Relaxed crystal structures

Cs2Ag2ZrTe4 (C222), relaxed in r2SCAN+rVV10:
{"group": "C222", "cell": {"a": 6.547, "b": 15.207, "c": 6.543}, "sites": [["Cs", "4k", 0.25, 0.25, 0.2601], ["Ag", "2a", 0, 0, 0], ["Ag", "2c", 0.5, 0, 0.5], ["Zr", "2b", 0, 0.5, 0], ["Te", "8l", 0.2429, 0.3943, 0.7582]]}

Tl3AgTe2 (P21/c), relaxed in r2SCAN+rVV10:
{"group": "P2_1/c", "cell": {"a": 11.106, "b": 7.473, "c": 9.857, "beta": 116.29}, "sites": [["Tl", "4e", 0.0872, 0.2126, 0.1676], ["Tl", "4e", 0.2643, 0.0087, 0.5354], ["Tl", "4e", 0.2879, 0.0144, 0.9871], ["Ag", "4e", 0.4046, 0.6661, 0.8235], ["Te", "4e", 0.1251, 0.7316, 0.6897], ["Te", "4e", 0.4629, 0.2295, 0.3547]]}

KAg3Te2 (C2/m), relaxed in r2SCAN+rVV10:
{"group": "C2/m", "cell": {"a": 17.296, "b": 4.528, "c": 9.074, "beta": 113.85}, "sites": [["K", "4i", 0.1337, 0, 0.0481], ["Ag", "4i", 0.0618, 0, 0.414], ["Ag", "4i", 0.3078, 0, 0.5405], ["Ag", "4i", 0.4129, 0, 0.3707], ["Te", "4i", 0.206, 0, 0.7134], ["Te", "4i", 0.4806, 0, 0.7848]]}

Ag2TeSe3 (Cc), relaxed in r2SCAN+rVV10:
{"group": "Cc", "cell": {"a": 6.915, "b": 12.019, "c": 6.989, "beta": 109.9}, "sites": [["Ag", "4a", 0, 0.0852, 0], ["Ag", "4a", -0.017, 0.253, 0.4906], ["Te", "4a", -0.0117, 0.4201, 1.0051], ["Se", "4a", 0.2213, 0.256, 0.2178], ["Se", "4a", 0.2409, 0.427, 0.7393], ["Se", "4a", 0.23, 0.0942, 0.7207]]}
